Relaxed structures from a DFT study of acetic acid adsorbed on θ-TaN(0001), with a full layer of NH in the places of the next N

They can include metastable forms and reference structures, such as a clean host or a free molecule. Learned potentials proposed many of the starting structures, and made any amorphous part.

A slab (C2H16N48O2Ta48), relaxed in r2SCAN+rVV10 with the first 36 atoms held:
116
Lattice="10.1499 0 0 -5.0749 8.79 0 0 0 32" pbc="T T F"
Ta 0 0 5
Ta 5.075 0 5
Ta 2.537 1.465 5
Ta 7.612 1.465 5
Ta 0 2.93 5
Ta 5.075 2.93 5
Ta -2.537 4.395 5
Ta 2.537 4.395 5
Ta 0 5.86 5
Ta 5.075 5.86 5
Ta -2.537 7.325 5
Ta 2.537 7.325 5
N 3.383 0 6.44
N 8.458 0 6.44
N 0.846 1.465 6.44
N 5.921 1.465 6.44
N -1.692 2.93 6.44
N 3.383 2.93 6.44
N 0.846 4.395 6.44
N 5.921 4.395 6.44
N -1.692 5.86 6.44
N 3.383 5.86 6.44
N -4.229 7.325 6.44
N 0.846 7.325 6.44
Ta 0 0 7.88
Ta 5.075 0 7.88
Ta 2.537 1.465 7.88
Ta 7.612 1.465 7.88
Ta 0 2.93 7.88
Ta 5.075 2.93 7.88
Ta -2.537 4.395 7.88
Ta 2.537 4.395 7.88
Ta 0 5.86 7.88
Ta 5.075 5.86 7.88
Ta -2.537 7.325 7.88
Ta 2.537 7.325 7.88
N 3.382 -0.001 9.313
N 8.458 -0.001 9.312
N 0.846 1.464 9.313
N 5.92 1.466 9.313
N -1.691 2.931 9.313
N 3.384 2.929 9.314
N 0.846 4.395 9.313
N 5.92 4.393 9.314
N -1.692 5.859 9.313
N 3.383 5.859 9.313
N 0.845 7.324 9.312
N 5.92 7.324 9.313
Ta 5.072 -0.001 10.768
Ta 2.538 1.464 10.771
Ta 7.612 1.465 10.768
Ta 0.001 2.929 10.77
Ta 5.074 2.929 10.775
Ta 2.538 4.393 10.77
Ta 7.611 4.393 10.771
Ta -0.001 5.858 10.77
Ta 5.073 5.857 10.77
Ta -2.54 7.322 10.77
Ta 2.536 7.324 10.769
Ta 5.074 8.789 10.77
N 8.456 0.001 12.173
N 0.846 1.464 12.175
N 5.921 1.462 12.176
N -1.689 2.93 12.173
N 3.386 2.928 12.181
N 0.847 4.396 12.174
N 5.919 4.391 12.181
N -1.693 5.858 12.175
N 3.381 5.862 12.174
N 0.844 7.326 12.173
N 5.917 7.324 12.174
N -1.695 8.787 12.173
Ta 5.064 0.001 13.628
Ta 2.539 1.461 13.639
Ta 7.613 1.474 13.628
Ta 0.008 2.932 13.639
Ta 2.543 4.394 13.635
Ta 7.612 4.389 13.639
Ta -0.001 5.859 13.638
Ta 5.069 5.853 13.635
Ta -2.546 7.317 13.639
Ta 2.533 7.329 13.637
Ta 5.072 8.788 13.638
Ta 5.078 2.922 13.665
N 8.454 0.003 14.868
N 5.934 1.441 14.884
N 0.844 1.467 14.872
N -1.682 2.93 14.868
N 3.369 2.931 14.882
N 0.85 4.399 14.871
N 5.928 4.409 14.882
N -1.69 5.863 14.872
N 3.381 5.865 14.867
N 0.847 7.331 14.868
N 5.916 7.325 14.87
N -1.696 8.782 14.868
H 6.111 1.151 15.843
H 8.434 0.017 15.881
H 0.835 1.466 15.884
H 8.466 2.909 15.88
H 3.266 2.964 15.887
H 0.848 4.414 15.883
H 5.959 4.519 15.887
H -1.676 5.877 15.884
H 3.378 5.882 15.879
H -4.234 7.34 15.882
H 0.856 7.359 15.88
H -1.667 8.78 15.88
H 5.262 2.607 16.449
O 5.11 2.865 17.395
O 6.234 0.967 17.842
C 5.647 1.959 18.219
C 5.43 2.323 19.657
H 4.36 2.389 19.86
H 5.854 3.308 19.856
H 5.888 1.578 20.3

A slab (C2H16N48O2Ta48), relaxed in r2SCAN+rVV10 with the first 36 atoms held:
116
Lattice="10.1499 0 0 -5.0749 8.79 0 0 0 32" pbc="T T F"
Ta 0 0 5
Ta 5.075 0 5
Ta 2.537 1.465 5
Ta 7.612 1.465 5
Ta 0 2.93 5
Ta 5.075 2.93 5
Ta -2.537 4.395 5
Ta 2.537 4.395 5
Ta 0 5.86 5
Ta 5.075 5.86 5
Ta -2.537 7.325 5
Ta 2.537 7.325 5
N 3.383 0 6.44
N 8.458 0 6.44
N 0.846 1.465 6.44
N 5.921 1.465 6.44
N -1.692 2.93 6.44
N 3.383 2.93 6.44
N 0.846 4.395 6.44
N 5.921 4.395 6.44
N -1.692 5.86 6.44
N 3.383 5.86 6.44
N -4.229 7.325 6.44
N 0.846 7.325 6.44
Ta 0 0 7.88
Ta 5.075 0 7.88
Ta 2.537 1.465 7.88
Ta 7.612 1.465 7.88
Ta 0 2.93 7.88
Ta 5.075 2.93 7.88
Ta -2.537 4.395 7.88
Ta 2.537 4.395 7.88
Ta 0 5.86 7.88
Ta 5.075 5.86 7.88
Ta -2.537 7.325 7.88
Ta 2.537 7.325 7.88
N 8.458 0.001 9.312
N 0.845 1.464 9.313
N 5.92 1.465 9.313
N -1.691 2.93 9.313
N 3.383 2.929 9.313
N 0.846 4.395 9.314
N 5.921 4.394 9.313
N -1.692 5.86 9.313
N 3.383 5.859 9.313
N 0.844 7.325 9.312
N 5.92 7.324 9.313
N -1.693 8.789 9.313
Ta 5.073 0 10.769
Ta 2.536 1.463 10.77
Ta 7.611 1.465 10.769
Ta 0.001 2.929 10.771
Ta 5.073 2.93 10.772
Ta -2.538 4.394 10.77
Ta 2.538 4.393 10.772
Ta 0 5.858 10.77
Ta 5.074 5.857 10.772
Ta -2.539 7.322 10.771
Ta 2.537 7.324 10.765
Ta 5.074 8.788 10.769
N 8.456 0.001 12.171
N 0.843 1.461 12.175
N 5.919 1.466 12.175
N -1.69 2.929 12.174
N 3.381 2.929 12.178
N 0.851 4.395 12.179
N 5.922 4.395 12.178
N -1.689 5.86 12.175
N 3.381 5.861 12.175
N 0.845 7.327 12.171
N 5.917 7.32 12.179
N -1.693 8.787 12.174
Ta 5.069 0 13.638
Ta 2.532 1.458 13.632
Ta 7.611 1.468 13.638
Ta 0.004 2.929 13.64
Ta 5.073 2.931 13.642
Ta -2.532 4.394 13.633
Ta 0.005 5.86 13.639
Ta -2.543 7.319 13.64
Ta 2.534 7.326 13.615
Ta 5.069 8.783 13.639
Ta 2.542 4.394 13.652
Ta 5.071 5.854 13.651
N 0.846 1.464 14.87
N 5.923 1.464 14.872
N -1.689 2.931 14.87
N 3.38 2.912 14.874
N 0.843 4.399 14.879
N 5.939 4.39 14.874
N -1.689 5.86 14.87
N 3.381 5.868 14.889
N -4.23 7.33 14.878
N 0.851 7.329 14.865
N -1.693 8.789 14.87
N 3.379 8.789 14.865
H 3.193 6.226 15.823
H 3.392 0.002 15.882
H 0.844 1.46 15.882
H 5.93 1.46 15.884
H 3.365 2.825 15.881
H -1.687 2.93 15.882
H 0.838 4.418 15.891
H 6.022 4.37 15.881
H -1.678 5.867 15.882
H -4.237 7.348 15.89
H 0.887 7.337 15.877
H 3.365 8.766 15.877
H 3.986 4.785 16.399
O 4.15 4.497 17.335
O 3.112 6.433 17.831
C 3.664 5.411 18.182
C 3.884 5.014 19.611
H 3.39 4.061 19.807
H 4.949 4.864 19.792
H 3.493 5.781 20.273

A slab (C2H16N48O2Ta48), relaxed in r2SCAN+rVV10 with the first 36 atoms held:
116
Lattice="10.1499 0 0 -5.0749 8.79 0 0 0 32" pbc="T T F"
Ta 0 0 5
Ta 5.075 0 5
Ta 2.537 1.465 5
Ta 7.612 1.465 5
Ta 0 2.93 5
Ta 5.075 2.93 5
Ta -2.537 4.395 5
Ta 2.537 4.395 5
Ta 0 5.86 5
Ta 5.075 5.86 5
Ta -2.537 7.325 5
Ta 2.537 7.325 5
N 3.383 0 6.44
N 8.458 0 6.44
N 0.846 1.465 6.44
N 5.921 1.465 6.44
N -1.692 2.93 6.44
N 3.383 2.93 6.44
N 0.846 4.395 6.44
N 5.921 4.395 6.44
N -1.692 5.86 6.44
N 3.383 5.86 6.44
N -4.229 7.325 6.44
N 0.846 7.325 6.44
Ta 0 0 7.88
Ta 5.075 0 7.88
Ta 2.537 1.465 7.88
Ta 7.612 1.465 7.88
Ta 0 2.93 7.88
Ta 5.075 2.93 7.88
Ta -2.537 4.395 7.88
Ta 2.537 4.395 7.88
Ta 0 5.86 7.88
Ta 5.075 5.86 7.88
Ta -2.537 7.325 7.88
Ta 2.537 7.325 7.88
N 3.384 -0.001 9.313
N 8.457 -0.001 9.313
N 0.846 1.466 9.312
N 5.92 1.464 9.314
N 3.383 2.93 9.313
N 8.457 2.929 9.313
N 0.846 4.394 9.313
N 5.921 4.395 9.313
N -1.692 5.859 9.313
N 3.382 5.86 9.313
N -4.229 7.324 9.312
N 0.845 7.325 9.313
Ta 2.538 1.464 10.769
Ta 7.61 1.463 10.773
Ta -0.002 2.928 10.77
Ta 5.074 2.929 10.77
Ta 2.536 4.395 10.771
Ta 7.611 4.392 10.771
Ta -0.001 5.857 10.77
Ta 5.073 5.859 10.769
Ta -2.537 7.323 10.769
Ta 2.535 7.324 10.772
Ta 0.001 8.789 10.772
Ta 5.074 8.789 10.765
N 0.848 1.463 12.171
N 5.92 1.465 12.178
N 3.381 2.931 12.174
N 8.456 2.924 12.179
N 0.844 4.391 12.175
N 5.919 4.397 12.174
N -1.694 5.857 12.174
N 3.381 5.864 12.178
N -4.228 7.325 12.171
N 0.845 7.323 12.178
N -1.691 8.789 12.175
N 3.385 8.789 12.175
Ta 2.541 1.465 13.638
Ta -0.003 2.922 13.639
Ta 5.072 2.934 13.632
Ta 2.535 4.398 13.64
Ta 7.61 4.388 13.64
Ta -0.004 5.852 13.632
Ta 5.072 5.864 13.638
Ta -2.535 7.321 13.638
Ta -5.072 8.789 13.615
Ta 0.002 8.788 13.642
Ta 7.609 1.458 13.652
Ta 2.534 7.329 13.651
N 3.381 0.001 14.872
N 8.466 0 14.889
N 0.847 1.46 14.865
N 5.907 1.478 14.875
N -1.687 2.932 14.879
N 3.383 2.933 14.87
N 0.845 4.394 14.87
N 5.92 4.397 14.87
N -1.692 5.859 14.87
N 3.388 5.86 14.878
N -4.229 7.332 14.865
N 0.832 7.312 14.873
H 3.796 8.781 15.823
H 3.374 0.005 15.884
H 0.837 1.436 15.877
H 5.841 1.545 15.881
H -1.67 2.938 15.891
H 3.382 2.935 15.882
H 0.844 4.393 15.882
H 5.918 4.412 15.882
H -1.695 5.869 15.882
H 3.409 5.868 15.89
H 0.77 7.261 15.881
H -4.242 7.365 15.877
H 7.223 0.017 16.399
O 6.891 0.002 17.334
O 4.01 8.712 17.832
C 2.848 8.732 18.181
C 2.392 8.692 19.609
H 6.871 0.789 19.829
H 1.746 7.827 19.764
H 3.251 8.643 20.271

A slab (C2H16N48O2Ta48), relaxed in r2SCAN+rVV10 with the first 36 atoms held:
116
Lattice="10.1499 0 0 -5.0749 8.79 0 0 0 32" pbc="T T F"
Ta 0 0 5
Ta 5.075 0 5
Ta 2.537 1.465 5
Ta 7.612 1.465 5
Ta 0 2.93 5
Ta 5.075 2.93 5
Ta -2.537 4.395 5
Ta 2.537 4.395 5
Ta 0 5.86 5
Ta 5.075 5.86 5
Ta -2.537 7.325 5
Ta 2.537 7.325 5
N 3.383 0 6.44
N 8.458 0 6.44
N 0.846 1.465 6.44
N 5.921 1.465 6.44
N -1.692 2.93 6.44
N 3.383 2.93 6.44
N 0.846 4.395 6.44
N 5.921 4.395 6.44
N -1.692 5.86 6.44
N 3.383 5.86 6.44
N -4.229 7.325 6.44
N 0.846 7.325 6.44
Ta 0 0 7.88
Ta 5.075 0 7.88
Ta 2.537 1.465 7.88
Ta 7.612 1.465 7.88
Ta 0 2.93 7.88
Ta 5.075 2.93 7.88
Ta -2.537 4.395 7.88
Ta 2.537 4.395 7.88
Ta 0 5.86 7.88
Ta 5.075 5.86 7.88
Ta -2.537 7.325 7.88
Ta 2.537 7.325 7.88
N 3.384 -0.001 9.314
N 8.459 0.001 9.313
N 0.846 1.465 9.313
N 5.92 1.463 9.314
N 3.383 2.929 9.313
N 8.458 2.929 9.313
N 0.845 4.394 9.312
N 5.92 4.394 9.313
N -1.693 5.859 9.313
N 3.383 5.86 9.312
N -4.229 7.325 9.313
N 0.845 7.325 9.313
Ta 0.001 -0.001 10.77
Ta 2.538 1.463 10.77
Ta 7.611 1.463 10.771
Ta -0.001 2.928 10.77
Ta 5.073 2.927 10.77
Ta 2.536 4.394 10.769
Ta 7.61 4.392 10.77
Ta -0.003 5.859 10.768
Ta 5.074 5.859 10.77
Ta -2.537 7.324 10.771
Ta 2.537 7.325 10.768
Ta -0.001 8.788 10.775
N 8.461 0 12.173
N 0.847 1.466 12.174
N 5.919 1.46 12.181
N 3.381 2.933 12.174
N 8.457 2.928 12.175
N 0.844 4.396 12.173
N 5.917 4.394 12.174
N -1.695 5.856 12.174
N 3.382 5.861 12.172
N -4.229 7.324 12.175
N 0.846 7.322 12.176
N -1.689 8.788 12.181
Ta 0.008 0.002 13.639
Ta 2.543 1.464 13.635
Ta 7.612 1.459 13.639
Ta -0.001 2.929 13.639
Ta 5.069 2.923 13.635
Ta 2.533 4.399 13.637
Ta 7.603 4.387 13.639
Ta -0.011 5.861 13.629
Ta 5.072 5.858 13.638
Ta -2.536 7.321 13.639
Ta 2.539 7.333 13.626
Ta 0.002 8.782 13.665
N 3.369 0.001 14.881
N 8.467 -0.001 14.867
N 0.85 1.469 14.871
N 5.927 1.478 14.883
N -1.691 2.933 14.872
N 3.381 2.935 14.867
N 0.847 4.401 14.869
N 5.916 4.395 14.871
N -1.696 5.851 14.868
N 3.379 5.864 14.868
N -4.231 7.327 14.872
N 0.859 7.301 14.884
H 1.058 7.022 15.841
H 3.264 0.034 15.887
H 0.847 1.483 15.883
H 5.958 1.586 15.888
H -1.677 2.946 15.884
H 3.378 2.952 15.879
H 0.858 4.426 15.881
H 5.914 4.411 15.882
H -1.67 5.851 15.88
H 3.358 5.88 15.88
H 5.908 7.327 15.884
H 3.389 8.765 15.879
H 0.18 8.458 16.452
O 0.014 8.703 17.398
O 1.263 6.882 17.838
C 0.606 7.828 18.218
C 0.344 8.154 19.658
H 5.639 0.413 19.854
H -0.716 8.003 19.871
H 0.941 7.511 20.298

A slab (H12N48Ta48), relaxed in r2SCAN+rVV10 with the first 36 atoms held:
108
Lattice="10.1499 0 0 -5.0749 8.79 0 0 0 28" pbc="T T F"
Ta 0 0 5
Ta 5.075 0 5
Ta 2.537 1.465 5
Ta 7.612 1.465 5
Ta 0 2.93 5
Ta 5.075 2.93 5
Ta -2.537 4.395 5
Ta 2.537 4.395 5
Ta 0 5.86 5
Ta 5.075 5.86 5
Ta -2.537 7.325 5
Ta 2.537 7.325 5
N 3.383 0 6.44
N 8.458 0 6.44
N 0.846 1.465 6.44
N 5.921 1.465 6.44
N -1.692 2.93 6.44
N 3.383 2.93 6.44
N 0.846 4.395 6.44
N 5.921 4.395 6.44
N -1.692 5.86 6.44
N 3.383 5.86 6.44
N -4.229 7.325 6.44
N 0.846 7.325 6.44
Ta 0 0 7.88
Ta 5.075 0 7.88
Ta 2.537 1.465 7.88
Ta 7.612 1.465 7.88
Ta 0 2.93 7.88
Ta 5.075 2.93 7.88
Ta -2.537 4.395 7.88
Ta 2.537 4.395 7.88
Ta 0 5.86 7.88
Ta 5.075 5.86 7.88
Ta -2.537 7.325 7.88
Ta 2.537 7.325 7.88
N 3.383 -0.001 9.313
N 8.458 -0.001 9.313
N 0.845 1.464 9.313
N 5.92 1.464 9.313
N -1.692 2.929 9.313
N 3.383 2.929 9.313
N 0.846 4.395 9.313
N 5.92 4.394 9.313
N -1.692 5.859 9.313
N 3.383 5.859 9.313
N -4.229 7.324 9.313
N 0.845 7.324 9.313
Ta 2.537 1.464 10.77
Ta 7.611 1.464 10.77
Ta -0.001 2.929 10.77
Ta 5.074 2.929 10.77
Ta 2.537 4.393 10.77
Ta 7.611 4.394 10.77
Ta -0.001 5.858 10.77
Ta 5.074 5.858 10.77
Ta -2.538 7.324 10.77
Ta 2.537 7.323 10.77
Ta -0.001 8.789 10.77
Ta 5.074 8.789 10.77
N 3.383 -0.001 12.175
N 0.845 1.464 12.175
N 5.92 1.464 12.175
N 3.383 2.929 12.175
N 8.457 2.929 12.175
N 0.845 4.394 12.175
N 5.92 4.394 12.175
N -1.692 5.859 12.175
N 3.383 5.859 12.175
N 0.845 7.324 12.175
N 5.92 7.324 12.175
N 3.383 8.789 12.175
Ta 2.536 1.463 13.638
Ta 7.611 1.463 13.638
Ta -0.001 2.928 13.638
Ta 5.074 2.928 13.637
Ta 2.536 4.393 13.638
Ta 7.611 4.393 13.638
Ta -0.001 5.858 13.638
Ta 5.074 5.858 13.638
Ta -2.539 7.323 13.638
Ta 2.536 7.323 13.638
Ta -0.001 8.788 13.638
Ta 5.074 8.788 13.638
N 3.383 0.001 14.871
N 8.458 0.001 14.872
N 0.846 1.466 14.872
N 5.921 1.466 14.872
N -1.691 2.931 14.872
N 3.384 2.931 14.871
N 0.846 4.396 14.872
N 5.921 4.396 14.871
N -1.691 5.861 14.872
N 3.384 5.861 14.872
N -4.229 7.326 14.872
N 0.846 7.326 14.872
H 3.386 0.007 15.883
H 8.461 0.007 15.884
H 0.85 1.472 15.883
H 5.923 1.473 15.883
H -1.688 2.937 15.883
H 3.388 2.936 15.883
H 0.85 4.401 15.883
H 5.924 4.4 15.883
H -1.689 5.866 15.883
H 3.387 5.866 15.883
H -4.226 7.331 15.883
H 0.849 7.332 15.884

A slab (C2H16N48O2Ta48), relaxed in rev-vdW-DF2 with the first 36 atoms held:
116
Lattice="10.1844 0 0 -5.0922 8.8199 0 0 0 32.1088" pbc="T T F"
Ta 0 0 5.017
Ta 5.092 0 5.017
Ta 2.546 1.47 5.017
Ta 7.638 1.47 5.017
Ta 0 2.94 5.017
Ta 5.092 2.94 5.017
Ta -2.546 4.41 5.017
Ta 2.546 4.41 5.017
Ta 0 5.88 5.017
Ta 5.092 5.88 5.017
Ta -2.546 7.35 5.017
Ta 2.546 7.35 5.017
N 3.394 0 6.462
N 8.487 0 6.462
N 0.849 1.47 6.462
N 5.941 1.47 6.462
N -1.698 2.94 6.462
N 3.395 2.94 6.462
N 0.849 4.41 6.462
N 5.941 4.41 6.462
N -1.698 5.88 6.462
N 3.394 5.88 6.462
N -4.243 7.35 6.462
N 0.849 7.35 6.462
Ta 0 0 7.907
Ta 5.092 0 7.907
Ta 2.546 1.47 7.907
Ta 7.638 1.47 7.907
Ta 0 2.94 7.907
Ta 5.092 2.94 7.907
Ta -2.546 4.41 7.907
Ta 2.546 4.41 7.907
Ta 0 5.88 7.907
Ta 5.092 5.88 7.907
Ta -2.546 7.35 7.907
Ta 2.546 7.35 7.907
N 3.394 0 9.344
N 8.487 0 9.344
N 0.849 1.47 9.345
N 5.94 1.471 9.345
N -1.697 2.941 9.344
N 3.396 2.94 9.346
N 0.849 4.41 9.345
N 5.941 4.409 9.346
N -1.698 5.879 9.345
N 3.395 5.88 9.344
N -4.244 7.349 9.345
N 0.848 7.35 9.344
Ta 0 -0.001 10.806
Ta 5.09 0 10.805
Ta 2.547 1.469 10.807
Ta 7.638 1.471 10.804
Ta 0.001 2.94 10.806
Ta 5.092 2.939 10.811
Ta 2.547 4.409 10.806
Ta 7.637 4.408 10.807
Ta -0.001 5.879 10.806
Ta 5.091 5.878 10.806
Ta -2.548 7.348 10.806
Ta 2.545 7.35 10.805
N 8.486 0.002 12.213
N 0.85 1.47 12.215
N 5.941 1.469 12.218
N -1.694 2.941 12.213
N 3.399 2.94 12.222
N 0.85 4.412 12.214
N 5.939 4.406 12.222
N -1.698 5.879 12.215
N 3.393 5.883 12.215
N 5.939 7.35 12.214
N 0.847 7.351 12.213
N -1.7 8.818 12.214
Ta 5.084 0.001 13.674
Ta 10.182 -0.001 13.682
Ta 2.547 1.467 13.682
Ta 7.64 1.477 13.671
Ta 0.007 2.942 13.683
Ta 5.095 2.934 13.711
Ta 2.55 4.411 13.679
Ta 7.639 4.406 13.683
Ta 0 5.88 13.682
Ta 5.088 5.876 13.679
Ta -2.552 7.344 13.683
Ta 2.543 7.355 13.681
N 8.484 0.004 14.919
N 5.954 1.448 14.935
N 0.848 1.472 14.922
N -1.689 2.94 14.918
N 3.379 2.942 14.932
N 0.852 4.414 14.921
N 5.949 4.426 14.933
N -1.696 5.883 14.923
N 3.393 5.885 14.918
N 0.85 7.355 14.919
N 5.938 7.35 14.921
N -1.701 8.813 14.919
H 8.467 0.018 15.941
H 6.137 1.186 15.91
H 0.839 1.472 15.944
H 8.493 2.92 15.94
H 3.268 2.972 15.947
H 0.851 4.425 15.943
H 5.983 4.54 15.947
H -1.684 5.893 15.944
H 3.392 5.898 15.94
H -4.249 7.364 15.943
H 0.858 7.376 15.941
H -1.68 8.813 15.941
H 5.258 2.652 16.52
O 5.098 2.91 17.477
O 6.338 1.069 17.926
C 5.695 2.034 18.307
C 5.464 2.389 19.751
H 5.781 3.423 19.941
H 4.389 2.335 19.975
H 6.012 1.698 20.396

A slab (C2H16N48O2Ta48), relaxed in vdW-DF2 with the first 36 atoms held:
116
Lattice="10.427 0 0 -5.2135 9.03 0 0 0 32.8736" pbc="T T F"
Ta 0 0 5.137
Ta 5.214 0 5.137
Ta 2.606 1.505 5.137
Ta 7.82 1.505 5.137
Ta 0 3.01 5.137
Ta 5.214 3.01 5.137
Ta -2.606 4.515 5.137
Ta 2.606 4.515 5.137
Ta 0 6.02 5.137
Ta 5.213 6.02 5.137
Ta -2.606 7.525 5.137
Ta 2.606 7.525 5.137
N 3.475 0 6.616
N 8.689 0 6.616
N 0.869 1.505 6.616
N 6.083 1.505 6.616
N -1.738 3.01 6.616
N 3.475 3.01 6.616
N 0.869 4.515 6.616
N 6.083 4.515 6.616
N -1.738 6.02 6.616
N 3.475 6.02 6.616
N -4.345 7.525 6.616
N 0.869 7.525 6.616
Ta 0 0 8.095
Ta 5.214 0 8.095
Ta 2.606 1.505 8.095
Ta 7.82 1.505 8.095
Ta 0 3.01 8.095
Ta 5.214 3.01 8.095
Ta -2.606 4.515 8.095
Ta 2.606 4.515 8.095
Ta 0 6.02 8.095
Ta 5.213 6.02 8.095
Ta -2.606 7.525 8.095
Ta 2.606 7.525 8.095
N 3.475 -0.001 9.566
N 8.689 0 9.565
N 0.869 1.504 9.566
N 6.081 1.505 9.566
N -1.738 3.01 9.566
N 3.476 3.009 9.567
N 0.869 4.515 9.566
N 6.082 4.514 9.567
N -1.738 6.019 9.566
N 3.475 6.019 9.566
N 0.868 7.525 9.566
N 6.082 7.524 9.566
Ta 5.212 0 11.064
Ta 2.607 1.504 11.065
Ta 7.819 1.505 11.063
Ta 0.001 3.009 11.064
Ta 5.213 3.009 11.07
Ta 2.608 4.514 11.065
Ta 7.819 4.513 11.065
Ta -0.001 6.019 11.065
Ta 5.212 6.018 11.065
Ta -2.608 7.523 11.065
Ta 2.606 7.525 11.064
Ta -5.214 9.029 11.064
N 8.688 0 12.504
N 0.869 1.504 12.506
N 6.082 1.504 12.508
N -1.735 3.01 12.504
N 3.477 3.009 12.512
N 0.87 4.515 12.505
N 6.081 4.512 12.511
N -1.739 6.018 12.506
N 3.474 6.022 12.505
N 0.868 7.526 12.505
N 6.08 7.524 12.505
N -1.74 9.027 12.505
Ta 5.206 0.002 14.004
Ta 2.609 1.502 14.01
Ta 7.82 1.511 14
Ta 0.006 3.011 14.011
Ta 5.214 3.006 14.036
Ta 2.611 4.515 14.007
Ta 7.82 4.509 14.01
Ta -0.001 6.019 14.011
Ta 5.209 6.015 14.007
Ta -2.612 7.519 14.011
Ta 2.604 7.528 14.01
Ta 5.212 9.028 14.01
N 8.686 0.003 15.256
N 0.868 1.506 15.26
N 6.094 1.485 15.267
N -1.731 3.009 15.256
N 3.46 3.011 15.273
N 0.872 4.518 15.259
N 6.091 4.53 15.272
N -1.737 6.021 15.26
N 3.474 6.025 15.256
N 0.87 7.529 15.257
N 6.08 7.525 15.259
N -1.741 9.023 15.257
H 8.67 0.017 16.273
H 6.228 1.312 16.26
H 0.86 1.505 16.277
H 3.343 3.032 16.282
H 8.693 2.989 16.273
H 0.87 4.525 16.276
H 6.133 4.643 16.281
H -1.728 6.029 16.277
H 3.473 6.034 16.273
H -4.35 7.534 16.276
H 0.878 7.545 16.274
H -1.727 9.021 16.274
H 5.299 2.863 17.083
O 5.161 3.123 18.026
O 6.516 1.334 18.433
C 5.854 2.271 18.845
C 5.689 2.655 20.301
H 6.105 3.652 20.467
H 4.63 2.698 20.56
H 6.201 1.933 20.931

A slab (H12N48Ta48), relaxed in rev-vdW-DF2 with the first 36 atoms held:
108
Lattice="10.1844 0 0 -5.0922 8.8199 0 0 0 32.1088" pbc="T T F"
Ta 0 0 5.017
Ta 5.092 0 5.017
Ta 2.546 1.47 5.017
Ta 7.638 1.47 5.017
Ta 0 2.94 5.017
Ta 5.092 2.94 5.017
Ta -2.546 4.41 5.017
Ta 2.546 4.41 5.017
Ta 0 5.88 5.017
Ta 5.092 5.88 5.017
Ta -2.546 7.35 5.017
Ta 2.546 7.35 5.017
N 3.394 0 6.462
N 8.487 0 6.462
N 0.849 1.47 6.462
N 5.941 1.47 6.462
N -1.698 2.94 6.462
N 3.395 2.94 6.462
N 0.849 4.41 6.462
N 5.941 4.41 6.462
N -1.698 5.88 6.462
N 3.394 5.88 6.462
N -4.243 7.35 6.462
N 0.849 7.35 6.462
Ta 0 0 7.907
Ta 5.092 0 7.907
Ta 2.546 1.47 7.907
Ta 7.638 1.47 7.907
Ta 0 2.94 7.907
Ta 5.092 2.94 7.907
Ta -2.546 4.41 7.907
Ta 2.546 4.41 7.907
Ta 0 5.88 7.907
Ta 5.092 5.88 7.907
Ta -2.546 7.35 7.907
Ta 2.546 7.35 7.907
N 3.395 0 9.345
N 8.487 0 9.345
N 0.848 1.47 9.345
N 5.941 1.47 9.345
N -1.698 2.94 9.345
N 3.395 2.94 9.345
N 0.849 4.41 9.345
N 5.941 4.41 9.345
N -1.697 5.88 9.345
N 3.395 5.88 9.345
N -4.244 7.35 9.345
N 0.849 7.35 9.345
Ta 0 -0.001 10.808
Ta 5.092 -0.001 10.808
Ta 2.546 1.469 10.808
Ta 7.638 1.469 10.808
Ta -0.001 2.939 10.808
Ta 5.092 2.939 10.808
Ta -2.546 4.409 10.808
Ta 2.546 4.409 10.808
Ta -0.001 5.879 10.808
Ta 5.092 5.879 10.808
Ta -2.546 7.349 10.808
Ta 2.546 7.349 10.808
N 3.395 0 12.217
N 8.487 0 12.217
N 0.849 1.47 12.217
N 5.941 1.47 12.217
N -1.697 2.94 12.217
N 3.395 2.94 12.217
N 0.849 4.41 12.217
N 5.941 4.41 12.217
N -1.697 5.88 12.217
N 3.395 5.88 12.217
N -4.244 7.35 12.217
N 0.849 7.35 12.217
Ta -0.001 -0.001 13.685
Ta 5.092 -0.001 13.685
Ta 2.546 1.469 13.685
Ta 7.638 1.469 13.685
Ta -0.001 2.939 13.685
Ta 5.092 2.939 13.685
Ta -2.546 4.409 13.685
Ta 2.546 4.409 13.685
Ta -0.001 5.879 13.685
Ta 5.092 5.879 13.685
Ta -2.547 7.349 13.685
Ta 2.546 7.349 13.685
N 3.396 0.002 14.925
N 8.488 0.002 14.925
N 0.85 1.472 14.925
N 5.942 1.472 14.925
N -1.697 2.942 14.925
N 3.396 2.942 14.925
N 0.849 4.411 14.925
N 5.942 4.411 14.925
N -1.697 5.881 14.925
N 3.395 5.881 14.925
N -4.243 7.352 14.925
N 0.849 7.352 14.925
H 3.398 0.006 15.947
H 8.49 0.006 15.947
H 0.852 1.476 15.947
H 5.944 1.476 15.947
H -1.694 2.946 15.947
H 3.398 2.946 15.947
H 0.852 4.416 15.947
H 5.944 4.416 15.947
H -1.694 5.886 15.947
H 3.398 5.886 15.947
H -4.24 7.356 15.947
H 0.852 7.356 15.947
